Relaxed structures: Pmc21 AlInN2(010) [wurtzite (10-10)] on P4/nmm CaHCl(001)

5 cells of AlInN2(010) on 6 of CaHCl(001), with [201] along [120]; the film is strained by +3.6% and −4.8% in the plane and +0.5% along its normal. The learned potential PET-MAD placed the film on the substrate, for up to three pairs of terminations. DFT then relaxed up to 6 Å on each side of the interface, with the rest of the substrate held and the rest of the film rigid, and the same atoms of each slab alone.

The interface (40 Al, 36 Ca, 36 Cl, 36 H, 40 In and 80 N atoms), relaxed in r2SCAN+rVV10:
268
Lattice="3.8077 7.6155 0 -7.6155 7.6155 0 0 0 56" pbc="T T F"
Cl -1.902 3.813 6.949
Cl 1.905 3.813 6.949
Cl -5.71 7.621 6.949
Cl -1.902 7.621 6.949
Cl 1.905 7.621 6.949
Cl -1.902 11.429 6.949
Ca 0.002 1.907 8.097
Ca -3.806 5.715 8.097
Ca 0.002 5.715 8.097
Ca -3.806 9.522 8.097
Ca 0.002 9.522 8.097
Ca -3.806 13.33 8.097
H -0.001 0.002 9.407
H -1.905 1.907 9.406
H -3.809 3.809 9.407
H -0.001 3.809 9.407
H -5.713 5.715 9.406
H -1.905 5.715 9.406
H 1.902 5.715 9.406
H -3.809 7.617 9.407
H -0.001 7.617 9.407
H -5.713 9.523 9.406
H -1.905 9.523 9.406
H -3.809 11.425 9.407
Ca -1.906 3.811 10.718
Ca 1.901 3.81 10.718
Ca -5.714 7.618 10.718
Ca -1.906 7.618 10.718
Ca 1.901 7.618 10.718
Ca -1.906 11.426 10.718
Cl 0 1.904 11.777
Cl -3.808 5.712 11.777
Cl 0 5.712 11.777
Cl -3.808 9.519 11.777
Cl 0 9.519 11.777
Cl -3.808 13.327 11.777
Cl -1.904 3.808 13.821
Cl 1.904 3.808 13.821
Cl -5.712 7.615 13.821
Cl -1.904 7.615 13.821
Cl 1.904 7.615 13.821
Cl -1.904 11.423 13.821
Ca 0 1.904 14.881
Ca -3.808 5.712 14.881
Ca 0 5.712 14.881
Ca -3.808 9.519 14.881
Ca 0 9.519 14.881
Ca -3.808 13.327 14.881
H 0 0 16.203
H -1.904 1.904 16.203
H -3.808 3.808 16.203
H 0 3.808 16.203
H -5.712 5.712 16.203
H -1.904 5.712 16.203
H 1.904 5.712 16.203
H -3.808 7.615 16.203
H 0 7.615 16.203
H -5.712 9.519 16.203
H -1.904 9.519 16.203
H -3.808 11.423 16.203
Ca -1.904 3.808 17.525
Ca 1.904 3.808 17.525
Ca -5.712 7.615 17.525
Ca -1.904 7.615 17.525
Ca 1.904 7.615 17.525
Ca -1.904 11.423 17.525
Cl 0 1.904 18.585
Cl -3.808 5.712 18.585
Cl 0 5.712 18.585
Cl -3.808 9.519 18.585
Cl 0 9.519 18.585
Cl -3.808 13.327 18.585
Cl -1.904 3.808 20.629
Cl 1.904 3.808 20.629
Cl -5.712 7.615 20.629
Cl -1.904 7.615 20.629
Cl 1.904 7.615 20.629
Cl -1.904 11.423 20.629
Ca -0.02 1.904 21.678
Ca -3.832 5.7 21.685
Ca -0.006 5.707 21.698
Ca -3.799 9.526 21.711
Ca 0.018 9.53 21.681
Ca -3.788 13.327 21.678
H -3.83 7.597 22.939
H 0.022 7.631 22.949
H -0.021 3.793 22.953
H -1.956 5.693 22.966
H 1.942 5.72 22.97
H 3.803 7.615 23.039
H -5.749 9.514 22.966
H -1.843 9.54 22.976
H 1.896 9.523 23.034
H -3.782 11.446 22.968
H -1.912 13.32 23.032
H -0.005 11.416 23.087
Ca -1.902 7.615 24.175
Ca -5.708 11.429 24.2
Ca -5.718 7.645 24.307
Ca 1.9 7.58 24.317
Ca -1.907 3.844 24.373
Ca -1.903 11.388 24.408
Cl -0.035 5.704 25.219
Cl -3.769 9.497 25.205
Cl -0.004 2.04 25.425
Cl -3.87 5.87 25.44
Cl 0.047 9.339 25.518
Cl -3.804 13.222 25.485
N -1.527 10.889 28.125
N 0.037 0.15 28.241
N -2.227 4.699 28.158
N 0.821 6.241 28.234
In -0.112 8.089 28.23
N -4.569 9.333 28.234
In -2.454 12.743 28.246
In -0.889 2.005 28.277
In -3.166 6.551 28.257
In -5.475 11.185 28.309
Al -3.615 3.618 28.932
Al -2.842 9.74 28.938
Al -0.549 5.128 28.972
Al 2.502 6.669 29.013
Al -5.888 8.2 28.999
N -2.008 8.072 29.128
N 0.264 3.476 29.204
N -5.039 6.55 29.174
N 1.018 9.576 29.165
N -4.293 12.635 29.22
N -3.911 4.243 30.72
N -0.876 5.776 30.737
N -3.134 10.329 30.741
N 2.175 7.301 30.778
N -6.196 8.809 30.78
Al 0.591 2.842 30.947
Al -4.734 5.895 30.918
Al -1.693 7.433 30.905
Al 1.345 8.95 30.925
Al -3.964 11.978 30.942
N -1.138 2.492 31.738
N 1.92 4.007 31.741
N -3.406 7.053 31.726
N -0.374 8.581 31.729
N -2.641 13.142 31.739
In -2.106 4.433 31.814
In 0.938 5.947 31.82
In -7.43 7.463 31.833
In -4.372 8.995 31.823
In -1.329 10.526 31.821
In -0.95 2.131 33.871
In -3.235 6.701 33.871
In -0.189 8.224 33.871
In -5.52 11.27 33.871
In -2.473 12.793 33.871
N 0.015 0.196 33.972
N -2.269 4.765 33.972
N 0.777 6.288 33.972
N -4.554 9.335 33.972
N -1.508 10.858 33.972
Al -3.598 3.618 34.819
Al -0.552 5.141 34.819
Al 2.494 6.664 34.819
Al -5.883 8.187 34.819
Al -2.837 9.71 34.819
N 0.278 3.488 34.951
N -5.053 6.534 34.951
N -2.007 8.057 34.951
N 1.039 9.58 34.951
N -4.292 12.626 34.951
N -3.911 4.249 36.544
N -0.865 5.772 36.544
N 2.181 7.295 36.544
N -6.196 8.818 36.544
N -3.15 10.341 36.544
Al 0.59 2.856 36.677
Al -4.741 5.902 36.677
Al -1.695 7.425 36.677
Al 1.351 8.948 36.677
Al -3.979 11.995 36.677
N -1.128 2.483 37.523
N 1.918 4.006 37.523
N -3.412 7.052 37.523
N -0.366 8.575 37.523
N -2.651 13.144 37.523
In -2.093 4.417 37.623
In 0.953 5.94 37.623
In -7.424 7.463 37.623
In -4.378 8.986 37.623
In -1.332 10.509 37.623
In -0.95 2.131 39.664
In -3.235 6.701 39.664
In -0.189 8.224 39.664
In -5.52 11.27 39.664
In -2.473 12.793 39.664
N 0.015 0.196 39.765
N -2.269 4.765 39.765
N 0.777 6.288 39.765
N -4.554 9.335 39.765
N -1.508 10.858 39.765
Al -3.598 3.618 40.611
Al -0.552 5.141 40.611
Al 2.494 6.664 40.611
Al -5.883 8.187 40.611
Al -2.837 9.71 40.611
N 0.278 3.488 40.744
N -5.053 6.534 40.744
N -2.007 8.057 40.744
N 1.039 9.58 40.744
N -4.292 12.626 40.744
N -3.911 4.249 42.336
N -0.865 5.772 42.336
N 2.181 7.295 42.336
N -6.196 8.818 42.336
N -3.15 10.341 42.336
Al 0.59 2.856 42.469
Al -4.741 5.902 42.469
Al -1.695 7.425 42.469
Al 1.351 8.948 42.469
Al -3.979 11.995 42.469
N -1.128 2.483 43.315
N 1.918 4.006 43.315
N -3.412 7.052 43.315
N -0.366 8.575 43.315
N -2.651 13.144 43.315
In -2.093 4.417 43.416
In 0.953 5.94 43.416
In -7.424 7.463 43.416
In -4.378 8.986 43.416
In -1.332 10.509 43.416
N 0.013 0.205 45.546
In -0.956 2.139 45.453
N -2.272 4.774 45.546
N 0.774 6.297 45.546
In -3.241 6.708 45.453
In -0.195 8.232 45.453
N -4.556 9.343 45.546
N -1.51 10.866 45.546
In -5.526 11.278 45.453
In -2.479 12.801 45.453
Al -3.593 3.61 46.347
Al -0.547 5.133 46.347
Al 2.499 6.656 46.347
Al -5.878 8.179 46.347
Al -2.832 9.702 46.347
N 0.277 3.481 46.523
N -5.054 6.527 46.523
N -2.008 8.05 46.523
N 1.038 9.573 46.523
N -4.293 12.619 46.523
N -3.92 4.253 48.098
N -0.873 5.776 48.098
N 2.173 7.299 48.098
N -6.204 8.822 48.098
N -3.158 10.346 48.098
Al 0.587 2.867 48.305
Al -4.744 5.913 48.305
Al -1.698 7.436 48.305
Al 1.348 8.959 48.305
Al -3.983 12.005 48.305
In -2.042 4.305 49.015
In 1.005 5.828 49.015
In -4.326 8.874 49.015
In -1.28 10.397 49.015
In -3.565 14.966 49.015
N -1.117 2.463 49.079
N 1.93 3.986 49.079
N -3.401 7.033 49.079
N -0.355 8.556 49.079
N -2.64 13.125 49.079

The strained slab of Pmc21 AlInN2(010) [wurtzite (10-10)] alone (40 Al, 40 In and 80 N atoms), relaxed in r2SCAN+rVV10:
160
Lattice="3.8077 7.6155 0 -7.6155 7.6155 0 0 0 34.56" pbc="T T F"
N 0.024 0.18 6.845
N -2.261 4.75 6.845
N 0.785 6.273 6.845
N -4.546 9.319 6.845
N -1.5 10.842 6.845
In -0.9 2.027 6.895
In -3.185 6.597 6.895
In -0.139 8.12 6.895
In -5.469 11.166 6.895
In -2.423 12.689 6.895
Al -3.606 3.632 7.601
Al -0.56 5.155 7.601
Al 2.486 6.678 7.601
Al -5.891 8.202 7.601
Al -2.845 9.725 7.601
N 0.268 3.5 7.817
N -5.063 6.546 7.817
N -2.017 8.069 7.817
N 1.029 9.592 7.817
N -4.302 12.638 7.817
N -3.914 4.248 9.39
N -0.868 5.771 9.39
N 2.178 7.294 9.39
N -6.199 8.817 9.39
N -3.153 10.34 9.39
Al 0.591 2.853 9.563
Al -4.74 5.899 9.563
Al -1.693 7.422 9.563
Al 1.353 8.945 9.563
Al -3.978 11.991 9.563
N -1.13 2.489 10.373
N 1.916 4.012 10.373
N -3.415 7.058 10.373
N -0.369 8.581 10.373
N -2.654 13.15 10.373
In -2.101 4.429 10.457
In 0.945 5.952 10.457
In -7.432 7.475 10.457
In -4.385 8.998 10.457
In -1.339 10.522 10.457
In -0.953 2.135 12.507
In -3.237 6.704 12.507
In -0.191 8.227 12.507
In -5.522 11.273 12.507
In -2.476 12.796 12.507
N 0.013 0.199 12.608
N -2.272 4.769 12.608
N 0.774 6.292 12.608
N -4.556 9.338 12.608
N -1.51 10.861 12.608
Al -3.601 3.621 13.454
Al -0.554 5.144 13.454
Al 2.492 6.667 13.454
Al -5.885 8.191 13.454
Al -2.839 9.714 13.454
N 0.275 3.491 13.587
N -5.056 6.537 13.587
N -2.009 8.06 13.587
N 1.037 9.583 13.587
N -4.294 12.63 13.587
N -3.914 4.252 15.179
N -0.868 5.775 15.179
N 2.179 7.298 15.179
N -6.198 8.822 15.179
N -3.152 10.345 15.179
Al 0.587 2.859 15.313
Al -4.743 5.906 15.313
Al -1.697 7.429 15.313
Al 1.349 8.952 15.313
Al -3.982 11.998 15.313
N -1.13 2.486 16.159
N 1.916 4.009 16.159
N -3.415 7.055 16.159
N -0.369 8.578 16.159
N -2.653 13.148 16.159
In -2.096 4.42 16.259
In 0.95 5.944 16.259
In -7.427 7.467 16.259
In -4.38 8.99 16.259
In -1.334 10.513 16.259
In -0.953 2.135 18.3
In -3.237 6.704 18.3
In -0.191 8.227 18.3
In -5.522 11.273 18.3
In -2.476 12.796 18.3
N 0.013 0.199 18.401
N -2.272 4.769 18.401
N 0.774 6.292 18.401
N -4.556 9.338 18.401
N -1.51 10.861 18.401
Al -3.601 3.621 19.247
Al -0.554 5.144 19.247
Al 2.492 6.667 19.247
Al -5.885 8.191 19.247
Al -2.839 9.714 19.247
N 0.275 3.491 19.38
N -5.056 6.537 19.38
N -2.009 8.06 19.38
N 1.037 9.583 19.38
N -4.294 12.63 19.38
N -3.914 4.252 20.972
N -0.868 5.775 20.972
N 2.179 7.298 20.972
N -6.198 8.822 20.972
N -3.152 10.345 20.972
Al 0.587 2.859 21.105
Al -4.743 5.906 21.105
Al -1.697 7.429 21.105
Al 1.349 8.952 21.105
Al -3.982 11.998 21.105
N -1.13 2.486 21.951
N 1.916 4.009 21.951
N -3.415 7.055 21.951
N -0.369 8.578 21.951
N -2.653 13.148 21.951
In -2.096 4.42 22.052
In 0.95 5.944 22.052
In -7.427 7.467 22.052
In -4.38 8.99 22.052
In -1.334 10.513 22.052
In -0.959 2.143 24.089
In -3.243 6.712 24.089
In -0.197 8.235 24.089
In -5.528 11.281 24.089
In -2.482 12.804 24.089
N 0.01 0.208 24.182
N -2.274 4.777 24.182
N 0.772 6.3 24.182
N -4.559 9.347 24.182
N -1.513 10.87 24.182
Al -3.596 3.613 24.983
Al -0.55 5.136 24.983
Al 2.497 6.659 24.983
Al -5.88 8.182 24.983
Al -2.834 9.705 24.983
N 0.274 3.484 25.158
N -5.056 6.53 25.158
N -2.01 8.053 25.158
N 1.036 9.576 25.158
N -4.295 12.622 25.158
N -3.922 4.256 26.734
N -0.876 5.78 26.734
N 2.17 7.303 26.734
N -6.207 8.826 26.734
N -3.161 10.349 26.734
Al 0.584 2.87 26.941
Al -4.746 5.916 26.941
Al -1.7 7.439 26.941
Al 1.346 8.962 26.941
Al -3.985 12.008 26.941
N -1.119 2.467 27.715
N 1.927 3.99 27.715
In -2.044 4.308 27.651
In 1.002 5.831 27.651
N -3.404 7.036 27.715
N -0.357 8.559 27.715
In -4.329 8.877 27.651
In -1.282 10.4 27.651
N -2.642 13.128 27.715
In -3.567 14.97 27.651
